Monoclinic V5Mo2 from first principles

The starting structure is a guess, made by putting other elements into another crystal's structure, and relaxing or resizing it with learned potentials.

Our DFT code relaxed the cell in r2SCAN, with our DFT code's soft PAW datasets, plane waves to 500 eV, Gaussian smearing of 0.1 eV. That geometry also served for the hybrid HSE06 (our DFT code). A copy was also relaxed with PBEsol (our DFT code) and the machine-learned potential PET-OMat-S.

Computing times, on virtual CPUs of a shared AMD EPYC server
Method | k-points | One run
r2SCAN (our DFT code) | 10×10×8 | 86 s on 1 CPU
r2SCAN (VASP) | 10×10×8 | not given
PBEsol (our DFT code) | 10×10×8 | 84 s on 1 CPU
r2SCAN+SOC (our DFT code) | 10×10×8 | 74 s on 4 CPUs
HSE06 (our DFT code) | 10×10×8 | 42 s on 12 CPUs
PET-OMat-S | n/a | under 1 s on 1 CPU
One run is the wall time to compute the 7-atom cell from scratch, at fixed geometry with those k-points, plus any analysis of its bands, orbitals and charges, which differs between methods.

HSE06 tends to make a metal's bands too wide and its moments too large, so a GGA is often nearer to measurement. The density of states is a broadened average over interpolated bands, and can be 20% or more from the value at the Fermi level itself.

data_V5Mo2
_symmetry_space_group_name_H-M 'C2/m'
_symmetry_Int_Tables_number 12
_cell_length_a 9.116
_cell_length_b 4.197
_cell_length_c 5.13
_cell_angle_alpha 90
_cell_angle_beta 97.93
_cell_angle_gamma 90
loop_
_atom_site_label
_atom_site_fract_x
_atom_site_fract_y
_atom_site_fract_z
V1 0 0 0
V2 0.1474 0 0.5698
V3 0.2889 0 0.1353
Mo1 0.5728 0 0.2888

Property | Method and value
Formation energy (eV/atom) | r2SCAN gives −0.091, PBEsol gives −0.086, PET-OMat-S gives −0.077
Volume per atom (Å³) | r2SCAN gives 13.88, PBEsol gives 13.58, PET-OMat-S gives 14.08
Bulk modulus (GPa) | PBEsol gives 220, PET-OMat-S gives 194
Density of states at E_F (states/eV per atom) | r2SCAN gives 1.15, HSE06 gives 0.85, PBEsol gives 1.22
Shear modulus (GPa) | PBEsol gives 49, PET-OMat-S gives 37
Debye temperature from elasticity (K) | PBEsol gives 355, PET-OMat-S gives 311
Highest phonon at Γ (cm⁻¹) | PBEsol gives 283, PET-OMat-S gives 264

It has no band gap in r2SCAN, and the states at the Fermi level are mainly V d. It has none in HSE06 either.

At 0 K, PBEsol finds no imaginary vibration at the zone centre.